Relaxed structures: CaPt2In7

In CaPt2In7, one In atom in 21 (12-fold site) was replaced by Zn or Pb. All runs used one cell of 30 atoms, in which the atoms and the lattice relaxed.

CaPt2In7 (Fmmm), relaxed in r2SCAN:
{"group": "Fmmm", "cell": {"a": 6.543, "b": 6.545, "c": 21.636}, "sites": [["Ca", "4a", 0, 0, 0], ["In", "4b", 0, 0, 0.5], ["In", "8f", 0.25, 0.25, 0.25], ["In", "16j", 0.25, 0.25, 0.1063], ["Pt", "8i", 0, 0, 0.1749]]}

CaPt2In7 (started in Fmmm), relaxed in PBEsol (doubtful: it relaxed to a cell whose proportions differ from the given one's by over 8%):
{"group": "I4/mmm", "cell": {"a": 4.596, "c": 21.482}, "sites": [["Ca", "2a", 0, 0, 0], ["In", "2b", 0, 0, 0.5], ["In", "4d", 0, 0.5, 0.25], ["In", "8g", 0, 0.5, 0.1055], ["Pt", "4e", 0, 0, 0.1746]]}

Zn substituting for In (12-fold site) in CaPt2In7 (Fmmm), 1 in 21, relaxed in r2SCAN:
{"group": "Fmmm", "cell": {"a": 6.524, "b": 19.569, "c": 21.53}, "sites": [["Ca", "4a", 0, 0, 0], ["Ca", "8h", 0, 0.1658, 0.5], ["In", "8f", 0.25, 0.25, 0.25], ["In", "8h", 0, 0.1662, 0], ["In", "16j", 0.25, 0.25, 0.1059], ["In", "16k", 0.25, 0.0835, 0.25], ["In", "32p", 0.2452, 0.0815, 0.3955], ["Pt", "8i", 0, 0, 0.1746], ["Pt", "16m", 0, 0.1663, 0.3255], ["Zn", "4b", 0, 0, 0.5]]}

Zn substituting for In (12-fold site) in CaPt2In7 (Fmmm), 1 in 21, relaxed in PBEsol (doubtful: it relaxed to a cell whose proportions differ from the given one's by over 8%):
{"group": "Fmmm", "cell": {"a": 6.483, "b": 19.439, "c": 21.37}, "sites": [["Ca", "4a", 0, 0, 0], ["Ca", "8h", 0, 0.1659, 0.5], ["In", "8f", 0.25, 0.25, 0.25], ["In", "8h", 0, 0.1662, 0], ["In", "16j", 0.25, 0.25, 0.1052], ["In", "16k", 0.25, 0.0834, 0.25], ["In", "32p", 0.2452, 0.0815, 0.3963], ["Pt", "8i", 0, 0, 0.1743], ["Pt", "16m", 0, 0.1663, 0.3258], ["Zn", "4b", 0, 0, 0.5]]}

Pb substituting for In (12-fold site) in CaPt2In7 (Fmmm), 1 in 21, relaxed in r2SCAN:
{"group": "Fmmm", "cell": {"a": 6.547, "b": 19.631, "c": 21.803}, "sites": [["Ca", "4a", 0, 0, 0], ["Ca", "8h", 0, 0.166, 0.5], ["In", "8f", 0.25, 0.25, 0.25], ["In", "8h", 0, 0.1668, 0], ["In", "16j", 0.25, 0.25, 0.1061], ["In", "16k", 0.25, 0.0833, 0.25], ["In", "32p", 0.2474, 0.0846, 0.1079], ["Pb", "4b", 0, 0, 0.5], ["Pt", "8i", 0, 0, 0.1751], ["Pt", "16m", 0, 0.167, 0.3247]]}

Pb substituting for In (12-fold site) in CaPt2In7 (Fmmm), 1 in 21, relaxed in PBEsol (doubtful: it relaxed to a cell whose proportions differ from the given one's by over 8%):
{"group": "Fmmm", "cell": {"a": 6.503, "b": 19.501, "c": 21.64}, "sites": [["Ca", "4a", 0, 0, 0], ["Ca", "8h", 0, 0.1662, 0.5], ["In", "8f", 0.25, 0.25, 0.25], ["In", "8h", 0, 0.1667, 0], ["In", "16j", 0.25, 0.25, 0.1054], ["In", "16k", 0.25, 0.0834, 0.25], ["In", "32p", 0.2474, 0.0846, 0.1071], ["Pb", "4b", 0, 0, 0.5], ["Pt", "8i", 0, 0, 0.1749], ["Pt", "16m", 0, 0.167, 0.3249]]}
